Relaxed structures: amorphous Al0.9B0.1N1 on GaN

The learned potential PET-MAD made the insulator by melting and quenching. DFT then relaxed each cell, the stacks only partly.

A periodic stack with two interfaces, and hydrogen caps where the channel is cut (Al70B8Ga120H18N204), relaxed in r2SCAN:
420
Lattice="9.5674 5.5237 0 -9.5674 5.5237 0 0 0 48.6921" pbc="T T T"
Ga -6.354 5.485 0.039
Ga -1.627 8.197 0.026
Ga -1.609 2.644 0.098
Ga -3.174 5.407 0.059
N 0.011 1.751 0.645
N 1.541 4.573 0.61
N -3.244 7.282 0.626
N -0.006 7.293 0.618
N 3.145 7.314 0.617
N 6.345 7.267 0.629
N -6.368 7.357 0.621
N -1.639 10.073 0.6
N -4.778 4.519 0.662
N -1.595 4.51 0.717
N 4.748 4.587 0.657
N 1.624 10.07 0.679
Ga 0.007 1.827 2.594
Ga 3.194 1.845 2.58
Ga -4.784 4.591 2.603
Ga -1.589 4.597 2.632
Ga 1.586 4.604 2.576
Ga 4.782 4.606 2.591
Ga 7.962 4.604 2.567
Ga 6.368 7.347 2.587
Ga -3.202 7.357 2.589
Ga 0.008 7.355 2.573
Ga 3.178 7.362 2.571
Ga 1.598 10.117 2.599
N 0 0 3.237
N -4.784 2.762 3.237
N -1.595 2.762 3.237
N 1.595 2.762 3.237
N 4.784 2.762 3.237
N -6.378 5.524 3.237
N -3.189 5.524 3.237
N 0 5.524 3.237
N 3.189 5.524 3.237
N 6.378 5.524 3.237
N -1.595 8.286 3.237
N 1.595 8.286 3.237
Ga 0 0 5.194
Ga -4.784 2.762 5.194
Ga -1.595 2.762 5.194
Ga 1.595 2.762 5.194
Ga 4.784 2.762 5.194
Ga -6.378 5.524 5.194
Ga -3.189 5.524 5.194
Ga 0 5.524 5.194
Ga 3.189 5.524 5.194
Ga 6.378 5.524 5.194
Ga -1.595 8.286 5.194
Ga 1.595 8.286 5.194
N -3.189 1.841 5.834
N 0 1.841 5.834
N 3.189 1.841 5.834
N -7.973 4.603 5.834
N -4.784 4.603 5.834
N -1.595 4.603 5.834
N 1.595 4.603 5.834
N 4.784 4.603 5.834
N 7.973 4.603 5.834
N -3.189 7.365 5.834
N 0 7.365 5.834
N 3.189 7.365 5.834
Ga -3.189 1.841 7.791
Ga 0 1.841 7.791
Ga 3.189 1.841 7.791
Ga -7.973 4.603 7.791
Ga -4.784 4.603 7.791
Ga -1.595 4.603 7.791
Ga 1.595 4.603 7.791
Ga 4.784 4.603 7.791
Ga 7.973 4.603 7.791
Ga -3.189 7.365 7.791
Ga 0 7.365 7.791
Ga 3.189 7.365 7.791
N 0 0 8.432
N -4.784 2.762 8.432
N -1.595 2.762 8.432
N 1.595 2.762 8.432
N 4.784 2.762 8.432
N -6.378 5.524 8.432
N -3.189 5.524 8.432
N 0 5.524 8.432
N 3.189 5.524 8.432
N 6.378 5.524 8.432
N -1.595 8.286 8.432
N 1.595 8.286 8.432
Ga 0 0 10.389
Ga -4.784 2.762 10.389
Ga -1.595 2.762 10.389
Ga 1.595 2.762 10.389
Ga 4.784 2.762 10.389
Ga -6.378 5.524 10.389
Ga -3.189 5.524 10.389
Ga 0 5.524 10.389
Ga 3.189 5.524 10.389
Ga 6.378 5.524 10.389
Ga -1.595 8.286 10.389
Ga 1.595 8.286 10.389
N -3.189 1.841 11.029
N 0 1.841 11.029
N 3.189 1.841 11.029
N -7.973 4.603 11.029
N -4.784 4.603 11.029
N -1.595 4.603 11.029
N 1.595 4.603 11.029
N 4.784 4.603 11.029
N 7.973 4.603 11.029
N -3.189 7.365 11.029
N 0 7.365 11.029
N 3.189 7.365 11.029
H -3.189 1.841 12.049
H 0 1.841 12.049
H 3.189 1.841 12.049
H -7.973 4.603 12.049
H -1.595 4.603 12.049
H 4.784 4.603 12.049
H -3.189 7.365 12.049
H 0 7.365 12.049
H 3.189 7.365 12.049
H -3.189 1.841 16.009
H 0 1.841 16.009
H 3.189 1.841 16.009
H -7.973 4.603 16.009
H -1.595 4.603 16.009
H 4.784 4.603 16.009
H -3.189 7.365 16.009
H 0 7.365 16.009
H 3.189 7.365 16.009
N -3.189 1.841 17.029
N 0 1.841 17.029
N 3.189 1.841 17.029
N -7.973 4.603 17.029
N -4.784 4.603 17.029
N -1.595 4.603 17.029
N 1.595 4.603 17.029
N 4.784 4.603 17.029
N 7.973 4.603 17.029
N -3.189 7.365 17.029
N 0 7.365 17.029
N 3.189 7.365 17.029
Ga 0 0 17.669
Ga -4.784 2.762 17.669
Ga -1.595 2.762 17.669
Ga 1.595 2.762 17.669
Ga 4.784 2.762 17.669
Ga -6.378 5.524 17.669
Ga -3.189 5.524 17.669
Ga 0 5.524 17.669
Ga 3.189 5.524 17.669
Ga 6.378 5.524 17.669
Ga -1.595 8.286 17.669
Ga 1.595 8.286 17.669
N 0 0 19.626
N -4.784 2.762 19.626
N -1.595 2.762 19.626
N 1.595 2.762 19.626
N 4.784 2.762 19.626
N -6.378 5.524 19.626
N -3.189 5.524 19.626
N 0 5.524 19.626
N 3.189 5.524 19.626
N 6.378 5.524 19.626
N -1.595 8.286 19.626
N 1.595 8.286 19.626
Ga -3.189 1.841 20.266
Ga 0 1.841 20.266
Ga 3.189 1.841 20.266
Ga -7.973 4.603 20.266
Ga -4.784 4.603 20.266
Ga -1.595 4.603 20.266
Ga 1.595 4.603 20.266
Ga 4.784 4.603 20.266
Ga 7.973 4.603 20.266
Ga -3.189 7.365 20.266
Ga 0 7.365 20.266
Ga 3.189 7.365 20.266
N -3.189 1.841 22.223
N 0 1.841 22.223
N 3.189 1.841 22.223
N -7.973 4.603 22.223
N -4.784 4.603 22.223
N -1.595 4.603 22.223
N 1.595 4.603 22.223
N 4.784 4.603 22.223
N 7.973 4.603 22.223
N -3.189 7.365 22.223
N 0 7.365 22.223
N 3.189 7.365 22.223
Ga 0 0 22.863
Ga -4.784 2.762 22.863
Ga -1.595 2.762 22.863
Ga 1.595 2.762 22.863
Ga 4.784 2.762 22.863
Ga -6.378 5.524 22.863
Ga -3.189 5.524 22.863
Ga 0 5.524 22.863
Ga 3.189 5.524 22.863
Ga 6.378 5.524 22.863
Ga -1.595 8.286 22.863
Ga 1.595 8.286 22.863
N 0 0 24.82
N -4.784 2.762 24.82
N -1.595 2.762 24.82
N 1.595 2.762 24.82
N 4.784 2.762 24.82
N -6.378 5.524 24.82
N -3.189 5.524 24.82
N 0 5.524 24.82
N 3.189 5.524 24.82
N 6.378 5.524 24.82
N -1.595 8.286 24.82
N 1.595 8.286 24.82
Ga -1.585 4.613 25.448
Ga 4.786 4.605 25.448
Ga -3.186 1.849 25.464
Ga 0.01 1.842 25.475
Ga 3.188 1.844 25.473
Ga -7.974 4.61 25.498
Ga -4.792 4.619 25.464
Ga 1.591 4.603 25.462
Ga -3.183 7.383 25.458
Ga 0.006 7.377 25.484
Ga 3.178 7.378 25.459
Ga -1.582 10.133 25.469
N 0.035 1.896 27.422
N 3.196 1.877 27.419
N 1.608 4.647 27.397
N 4.806 4.649 27.382
N -4.798 4.681 27.434
N -1.56 4.673 27.385
N 8.016 4.674 27.413
N -3.157 7.449 27.391
N 0.03 7.442 27.433
N 3.177 7.447 27.408
N -3.174 1.908 27.455
N -7.973 4.669 27.462
Ga -4.808 2.835 27.999
Ga -1.525 2.852 28.025
Ga 6.408 5.54 28.013
Ga -3.152 5.611 27.988
Ga 3.204 5.585 27.997
Ga 1.633 2.82 28.105
Ga 4.789 2.801 28.055
Ga -6.412 5.601 28.137
Ga 0.037 5.603 28.071
Ga -1.562 8.369 28.101
Ga 0.016 0.08 28.157
Ga 1.598 8.372 28.167
N -3.165 5.642 29.903
N 3.239 5.639 29.892
N -4.743 2.891 30.037
N -1.563 2.882 30
N 1.66 2.862 30.049
N 4.791 2.85 29.969
N 0.048 5.63 30.007
N 6.411 5.632 29.988
N -1.554 8.444 30.035
N 0.018 0.171 30.111
N 1.635 8.42 30.146
Al -3.143 1.949 30.176
N -6.364 5.604 30.174
Al -4.716 4.752 30.335
Al 1.664 4.719 30.545
Al 4.811 4.68 30.481
Al -1.589 4.759 30.587
Al 3.238 7.437 30.629
Al -3.17 7.491 30.592
Al 0.054 2.051 30.69
Al 7.993 4.764 30.736
Al -0.01 7.475 30.684
Al 3.265 1.948 30.812
Al -8.027 4.757 30.878
N 4.697 4.746 32.331
N -1.764 4.881 32.345
N -3.249 7.465 32.348
N 2.053 4.831 32.388
B 3.438 5.457 32.395
N 3.342 6.95 32.404
N -0.058 7.45 32.546
N 0.095 2.405 32.561
N 7.979 5.04 32.606
N 3.29 2.033 32.676
N -8.417 4.94 32.766
Al 1.52 6.568 33.069
Al -4.603 8.368 33.121
Al 1.879 3.087 33.214
Al -1.968 6.507 33.18
Al -0.294 0.741 33.323
Al -0.228 9.162 33.314
Al -1.054 3.672 33.361
Al 6.249 5.202 33.398
Al -6.987 5.126 33.971
Al 3.877 7.528 34.2
N 5.886 3.74 34.502
N -5.932 3.773 34.529
N 5.726 6.648 34.655
N 2.175 6.675 34.759
N -1.928 6.571 35.034
N -0.725 1.195 35.141
N 1.768 3.341 35.062
N -1.235 3.973 35.153
N -0.335 9.042 35.185
B -1.08 5.512 35.533
Al -2.318 8.4 35.535
Al -2.446 2.044 35.661
N -7.512 5.74 35.677
Al 0.093 2.848 35.789
Al 5.424 5.04 35.806
Al 2.096 5.093 35.768
Al 0.882 7.599 35.811
Al 0.203 10.747 35.973
Al 2.453 1.993 36.233
Al -6.342 4.23 36.327
N 0.162 5.815 36.333
N 3.803 5.273 36.712
N 6.506 4.002 37.051
N 2.131 8.284 37.108
N 3.847 2.307 37.248
N -2.662 2.469 37.452
N 0.691 2.508 37.533
N -5.038 4.691 37.548
Al 3.069 6.709 37.809
N 0.042 10.483 37.789
Al 4.66 3.815 37.881
Al -4.214 3.208 38.096
Al -0.036 6.087 38.214
Al -1.598 9.541 38.177
Al -5.345 6.36 38.262
Al 0.952 8.944 38.405
N -0.605 7.828 38.514
Al -1.216 2.806 38.559
Al 0.793 0.903 38.659
N 1.802 5.647 38.657
Al 1.16 3.889 38.767
N -0.635 4.522 39.204
N 4.179 7.518 39.154
N -6.997 6.046 39.399
N 4.677 4.962 39.627
N -4.432 7.578 39.668
B 5.05 6.436 39.799
N -0.488 1.623 39.855
N -1.929 9.792 39.979
Al 2.815 5.06 40.228
N 2.106 3.33 40.277
N 1.147 8.995 40.313
Al 5.913 3.717 40.379
Al -0.759 8.302 40.354
Al -6.243 7.39 40.479
N 6.075 6.993 40.628
Al 7.738 6.044 40.714
Al 2.574 7.825 40.74
N -3.196 4.634 40.855
Al -7.268 4.92 40.86
Al -1.383 4.962 40.911
Al -4.259 3.177 40.985
Al -3.589 6.459 40.971
Al 0.646 2.378 41.158
N 2.398 6.237 41.513
N -1.661 6.982 41.495
N -6.025 3.64 41.666
N 1.955 1.358 42.033
N -4.93 6.861 42.156
N -0.421 3.667 42.314
N 6.239 3.745 42.285
N 8.397 6.076 42.379
B 5.115 4.199 42.79
Al 3.397 2.511 42.929
Al -2.186 8.02 43.125
B 0.404 4.264 43.243
N 3.845 4.315 43.186
Al 2.713 5.851 43.24
Al -1.254 2.083 43.326
Al 3.083 8.999 43.503
Al -7.836 6.384 43.798
Al -0.496 10.669 43.754
Al -4.612 6.288 43.865
B -3.766 3.463 44.141
N 1.236 4.772 44.141
N -7.919 4.581 44.209
N 3.141 7.329 44.227
N -2.877 2.495 44.276
N -4.729 4.415 44.324
N 0.055 1.412 44.471
N -6.248 7.098 44.485
N -1.341 9.205 44.486
N -3.033 7.066 44.609
Al -2.991 8.799 45.714
Al 1.374 4.462 45.99
Al -1.943 6.37 46.019
Al 3.084 7.301 46.015
Al 6.259 7.271 46.049
Al -0.271 8.983 46.045
Al -7.661 4.676 46.1
Al 0.029 1.621 46.245
Al 3.277 1.954 46.222
Al -4.684 4.457 46.265
B 4.518 4.711 46.568
N -0.441 5.042 46.648
N 5.884 5.401 46.556
N 1.57 2.696 46.734
N 4.702 3.209 46.673
B -1.629 4.105 46.718
N 3.146 5.398 46.655
N 4.713 8.171 46.728
N 1.575 8.383 46.663
N -1.616 2.618 46.806
N -2.911 4.938 46.811
N -6.125 5.573 46.814
N 0.203 10.825 46.775
N -1.665 8.026 46.854
Ga 6.325 5.439 48.573
Ga -0.078 5.453 48.639
Ga 1.567 8.257 48.599
Ga 1.577 2.725 48.667
Ga 4.792 2.779 48.65
Ga 3.133 5.48 48.666
Ga 4.751 8.196 48.664
Ga 0.024 10.926 48.674

A periodic stack with two interfaces, and hydrogen caps where the channel is cut (Al70B8Ga120H18N204), relaxed in r2SCAN:
420
Lattice="9.5674 5.5237 0 -9.5674 5.5237 0 0 0 48.1213" pbc="T T T"
Ga -9.564 5.521 -0.004
Ga -6.41 5.547 0.013
Ga 6.357 5.575 0.016
Ga -1.584 8.296 0.025
Ga 4.765 2.769 0.069
N -3.194 1.886 0.6
N -0.023 1.853 0.625
N -4.782 4.643 0.64
N -1.582 4.614 0.616
N 1.597 4.636 0.622
N 4.785 4.635 0.642
N 7.949 4.628 0.637
N -0.001 7.364 0.626
N 3.202 7.396 0.618
N 3.158 1.872 0.661
N -3.185 7.393 0.672
N 1.576 10.125 0.659
Ga -0.004 1.845 2.582
Ga 3.181 1.844 2.602
Ga -3.19 1.853 2.579
Ga -4.783 4.607 2.584
Ga -1.589 4.604 2.578
Ga 1.594 4.609 2.574
Ga 4.781 4.611 2.6
Ga 7.97 4.607 2.597
Ga -3.187 7.366 2.61
Ga 0.004 7.361 2.584
Ga 3.192 7.371 2.572
Ga 1.592 10.124 2.597
N 0 0 3.237
N -4.784 2.762 3.237
N -1.595 2.762 3.237
N 1.595 2.762 3.237
N 4.784 2.762 3.237
N -6.378 5.524 3.237
N -3.189 5.524 3.237
N 0 5.524 3.237
N 3.189 5.524 3.237
N 6.378 5.524 3.237
N -1.595 8.286 3.237
N 1.595 8.286 3.237
Ga 0 0 5.194
Ga -4.784 2.762 5.194
Ga -1.595 2.762 5.194
Ga 1.595 2.762 5.194
Ga 4.784 2.762 5.194
Ga -6.378 5.524 5.194
Ga -3.189 5.524 5.194
Ga 0 5.524 5.194
Ga 3.189 5.524 5.194
Ga 6.378 5.524 5.194
Ga -1.595 8.286 5.194
Ga 1.595 8.286 5.194
N -3.189 1.841 5.835
N 0 1.841 5.835
N 3.189 1.841 5.835
N -7.973 4.603 5.835
N -4.784 4.603 5.835
N -1.595 4.603 5.835
N 1.595 4.603 5.835
N 4.784 4.603 5.835
N 7.973 4.603 5.835
N -3.189 7.365 5.835
N 0 7.365 5.835
N 3.189 7.365 5.835
Ga -3.189 1.841 7.792
Ga 0 1.841 7.792
Ga 3.189 1.841 7.792
Ga -7.973 4.603 7.792
Ga -4.784 4.603 7.792
Ga -1.595 4.603 7.792
Ga 1.595 4.603 7.792
Ga 4.784 4.603 7.792
Ga 7.973 4.603 7.792
Ga -3.189 7.365 7.792
Ga 0 7.365 7.792
Ga 3.189 7.365 7.792
N 0 0 8.432
N -4.784 2.762 8.432
N -1.595 2.762 8.432
N 1.595 2.762 8.432
N 4.784 2.762 8.432
N -6.378 5.524 8.432
N -3.189 5.524 8.432
N 0 5.524 8.432
N 3.189 5.524 8.432
N 6.378 5.524 8.432
N -1.595 8.286 8.432
N 1.595 8.286 8.432
Ga 0 0 10.389
Ga -4.784 2.762 10.389
Ga -1.595 2.762 10.389
Ga 1.595 2.762 10.389
Ga 4.784 2.762 10.389
Ga -6.378 5.524 10.389
Ga -3.189 5.524 10.389
Ga 0 5.524 10.389
Ga 3.189 5.524 10.389
Ga 6.378 5.524 10.389
Ga -1.595 8.286 10.389
Ga 1.595 8.286 10.389
N -3.189 1.841 11.029
N 0 1.841 11.029
N 3.189 1.841 11.029
N -7.973 4.603 11.029
N -4.784 4.603 11.029
N -1.595 4.603 11.029
N 1.595 4.603 11.029
N 4.784 4.603 11.029
N 7.973 4.603 11.029
N -3.189 7.365 11.029
N 0 7.365 11.029
N 3.189 7.365 11.029
H -3.189 1.841 12.049
H 0 1.841 12.049
H 3.189 1.841 12.049
H -7.973 4.603 12.049
H -1.595 4.603 12.049
H 4.784 4.603 12.049
H -3.189 7.365 12.049
H 0 7.365 12.049
H 3.189 7.365 12.049
H -3.189 1.841 16.009
H 0 1.841 16.009
H 3.189 1.841 16.009
H -7.973 4.603 16.009
H -1.595 4.603 16.009
H 4.784 4.603 16.009
H -3.189 7.365 16.009
H 0 7.365 16.009
H 3.189 7.365 16.009
N -3.189 1.841 17.029
N 0 1.841 17.029
N 3.189 1.841 17.029
N -7.973 4.603 17.029
N -4.784 4.603 17.029
N -1.595 4.603 17.029
N 1.595 4.603 17.029
N 4.784 4.603 17.029
N 7.973 4.603 17.029
N -3.189 7.365 17.029
N 0 7.365 17.029
N 3.189 7.365 17.029
Ga 0 0 17.669
Ga -4.784 2.762 17.669
Ga -1.595 2.762 17.669
Ga 1.595 2.762 17.669
Ga 4.784 2.762 17.669
Ga -6.378 5.524 17.669
Ga -3.189 5.524 17.669
Ga 0 5.524 17.669
Ga 3.189 5.524 17.669
Ga 6.378 5.524 17.669
Ga -1.595 8.286 17.669
Ga 1.595 8.286 17.669
N 0 0 19.626
N -4.784 2.762 19.626
N -1.595 2.762 19.626
N 1.595 2.762 19.626
N 4.784 2.762 19.626
N -6.378 5.524 19.626
N -3.189 5.524 19.626
N 0 5.524 19.626
N 3.189 5.524 19.626
N 6.378 5.524 19.626
N -1.595 8.286 19.626
N 1.595 8.286 19.626
Ga -3.189 1.841 20.266
Ga 0 1.841 20.266
Ga 3.189 1.841 20.266
Ga -7.973 4.603 20.266
Ga -4.784 4.603 20.266
Ga -1.595 4.603 20.266
Ga 1.595 4.603 20.266
Ga 4.784 4.603 20.266
Ga 7.973 4.603 20.266
Ga -3.189 7.365 20.266
Ga 0 7.365 20.266
Ga 3.189 7.365 20.266
N -3.189 1.841 22.223
N 0 1.841 22.223
N 3.189 1.841 22.223
N -7.973 4.603 22.223
N -4.784 4.603 22.223
N -1.595 4.603 22.223
N 1.595 4.603 22.223
N 4.784 4.603 22.223
N 7.973 4.603 22.223
N -3.189 7.365 22.223
N 0 7.365 22.223
N 3.189 7.365 22.223
Ga 0 0 22.863
Ga -4.784 2.762 22.863
Ga -1.595 2.762 22.863
Ga 1.595 2.762 22.863
Ga 4.784 2.762 22.863
Ga -6.378 5.524 22.863
Ga -3.189 5.524 22.863
Ga 0 5.524 22.863
Ga 3.189 5.524 22.863
Ga 6.378 5.524 22.863
Ga -1.595 8.286 22.863
Ga 1.595 8.286 22.863
N 0 0 24.82
N -4.784 2.762 24.82
N -1.595 2.762 24.82
N 1.595 2.762 24.82
N 4.784 2.762 24.82
N -6.378 5.524 24.82
N -3.189 5.524 24.82
N 0 5.524 24.82
N 3.189 5.524 24.82
N 6.378 5.524 24.82
N -1.595 8.286 24.82
N 1.595 8.286 24.82
Ga -3.174 1.834 25.432
Ga -4.78 4.614 25.438
Ga 3.172 7.357 25.442
Ga 0.011 1.842 25.485
Ga 3.191 1.852 25.481
Ga -1.594 4.604 25.482
Ga 1.596 4.603 25.5
Ga 4.783 4.598 25.479
Ga -3.196 7.361 25.494
Ga -0.004 7.358 25.48
Ga -1.589 10.122 25.498
Ga 1.593 10.118 25.465
N 3.204 1.854 27.428
N -4.782 4.61 27.361
N -1.59 4.582 27.433
N 4.803 4.577 27.43
N -0.03 7.328 27.432
N 3.14 7.342 27.362
N 6.425 7.33 27.353
N 1.591 10.087 27.416
N 0.046 1.824 27.452
N 1.611 4.598 27.461
N -3.206 7.328 27.463
N -1.57 10.096 27.507
Ga 4.781 8.25 27.866
Ga -6.382 5.519 28.01
Ga -1.572 2.734 28.066
Ga -9.508 5.516 28.096
Ga -3.2 5.467 28.107
Ga 0.002 5.497 28.138
Ga 3.228 5.535 28.1
Ga 6.366 5.526 28.068
Ga -1.614 8.205 28.12
Ga 1.555 8.235 28.091
Ga 1.637 2.769 28.153
Ga -4.78 8.276 28.16
N 4.803 8.201 29.706
N -6.404 5.498 29.924
N -1.549 2.7 30.006
N 3.308 5.596 30.027
N 1.668 2.766 30.13
N -3.245 5.384 30.097
N -0.024 5.478 30.081
N 6.437 5.527 30.053
N -1.681 8.227 30.128
N 1.488 8.199 30.061
N -4.781 8.267 30.143
N 0.076 10.989 30.167
Al -1.573 10.084 30.281
Al -4.921 4.383 30.448
Al -3.24 1.908 30.516
Al -1.592 4.512 30.634
Al 3.232 7.511 30.561
Al 1.728 9.976 30.63
Al 0.048 1.853 30.658
Al 1.71 4.72 30.686
Al -6.338 7.265 30.68
Al 4.839 4.636 30.758
Al -3.29 7.211 30.755
Al -0.096 7.292 30.838
N -6.029 3.535 31.803
N -3.676 2.34 32.201
N 1.875 5.313 32.377
N 0.085 2.152 32.544
N -6.224 6.75 32.53
N -1.445 4.346 32.582
N 4.954 4.834 32.612
N -3.581 6.817 32.617
N -0.524 7.179 32.635
B -0.727 3.194 32.748
B -4.93 2.89 32.873
Al -6.344 4.8 33.132
Al 0.284 5.605 33.203
B -4.944 6.963 33.242
Al 5.77 6.458 33.33
Al 3.32 5.626 33.42
Al 1.54 1.356 33.458
Al -3.051 5.048 33.507
N -8.121 5.035 33.575
Al -2.015 7.462 33.607
N -4.686 4.191 33.877
N 4.069 7.319 33.85
Al 5.079 3.687 34.092
N -4.976 7.338 34.676
N -2.752 8.777 34.697
N 0.516 4.863 34.827
N 6.64 6.152 34.857
N 3.697 4.584 35.042
N -2.254 5.966 35.01
N 2.006 2.092 35.096
Al 1.025 9.872 35.204
Al 1.935 3.978 35.412
Al 4.308 8.496 35.358
B -6.192 7.193 35.475
Al 7.389 4.653 35.741
Al -3.286 7.398 35.911
Al -0.448 5.815 35.977
Al 4.798 5.661 36.097
N 2.594 9.382 36.054
Al -2.504 1.633 36.349
N -0.388 10.111 36.416
Al -2.949 4.76 36.486
N 0.471 7.289 36.537
N -3.694 3.094 36.607
Al 2.174 7.679 36.705
N -6.218 6.742 36.844
N 3.8 6.991 36.777
N -0.756 1.882 36.949
Al 1.469 1.783 36.955
N 6.265 5.36 37.183
N 1.374 3.634 37.336
N -3.877 6.153 37.27
N -1.337 5.053 37.463
Al -0.45 8.516 37.492
Al -6.817 4.943 37.601
N -2.271 8.235 37.592
B -5.147 6.561 37.846
Al -0.426 0.327 37.903
Al -0.587 3.414 37.912
Al 4.757 7.88 38.08
Al -2.337 6.502 38.249
B 2.089 4.229 38.292
N -8.203 6.027 38.375
Al 6.688 4.338 38.648
N 3.324 9.12 38.784
N -5.465 6.586 39.234
N 2.767 4.777 39.261
N 0.139 8.541 39.344
N 8.044 5.528 39.388
N -0.988 3.1 39.714
N 5.501 7.467 39.805
N -2.199 6.172 40.04
Al 1.84 8.972 39.993
Al -2.17 1.701 40.139
N 5.812 3.672 40.138
Al -7.244 6.433 40.081
Al -0.959 4.799 40.173
Al -5.24 3.261 40.393
Al 3.912 3.735 40.421
Al -4.125 6.202 40.486
Al -0.731 7.337 40.468
Al -0.484 10.031 40.495
Al 2.378 5.994 40.645
N -8.264 4.973 41.038
N 0.373 5.859 41.024
N 2.764 7.789 41.122
B -3.055 8.529 41.181
N 2.724 2.333 41.349
N -4.744 4.713 41.33
N 3.874 5.221 41.529
N -1.533 8.693 41.587
Al 5.315 6.499 41.787
N -3.794 7.494 41.911
N -2.463 1.556 42.021
Al -5.505 7.625 42.758
Al 1.539 2.621 42.893
Al -1.868 3.026 42.876
Al -8.232 4.86 42.928
Al 0.157 5.646 42.908
Al 2.834 7.686 42.988
B -0.993 8.321 42.974
Al -4.993 4.567 43.096
Al -3.088 6.213 43.127
Al 3.339 5.192 43.249
N -0.083 3.746 43.388
N -3.08 4.229 43.633
N 1.747 6.258 43.645
N 4.459 6.713 43.584
N -1.356 6.864 43.564
N -0.069 9.182 43.623
N 1.303 1.001 43.712
N -6.636 3.866 43.682
N 3.163 3.448 43.792
N -4.834 6.28 43.867
Al 0.001 3.705 45.36
Al 4.753 6.607 45.394
Al 1.546 0.974 45.493
Al -6.459 3.78 45.534
Al -3.184 3.85 45.461
Al 1.622 6.445 45.495
Al -1.534 6.547 45.498
Al -0.004 9.21 45.465
Al 3.167 3.648 45.604
Al -4.831 6.45 45.647
Al -1.56 0.927 45.707
Al 6.355 3.716 45.888
N -1.607 2.779 46.01
N 6.367 5.58 46.037
N -4.779 2.894 46.086
N -0.002 5.538 46.062
N 3.23 5.547 46.119
N 1.571 8.286 46.136
N 1.534 2.808 46.153
N 4.79 2.789 46.22
N 9.539 5.511 46.16
N -6.448 5.582 46.22
N -3.138 5.635 46.178
N -1.613 8.349 46.16
Ga -4.793 2.825 48.045
Ga 0.006 5.528 48.043
Ga -1.591 2.796 48.06
Ga 1.563 2.792 48.09
Ga -3.175 5.562 48.111
Ga 3.196 5.559 48.069
Ga 1.591 8.294 48.08
